Relaxed crystal structures

Ti2TaW (F-43m), relaxed in r2SCAN:
{"group": "F-43m", "cell": {"a": 6.464}, "sites": [["Ti", "4a", 0, 0, 0], ["Ti", "4c", 0.25, 0.25, 0.25], ["Ta", "4b", 0.5, 0.5, 0.5], ["W", "4d", 0.75, 0.75, 0.75]]}

Ti2TaNb4 (R-3m), relaxed in r2SCAN:
{"group": "R-3m", "cell": {"a": 4.602, "c": 20.416}, "sites": [["Ta", "3a", 0, 0, 0], ["Ti", "6c", 0, 0, 0.1417], ["Nb", "6c", 0, 0, 0.2831], ["Nb", "6c", 0, 0, 0.4281]]}
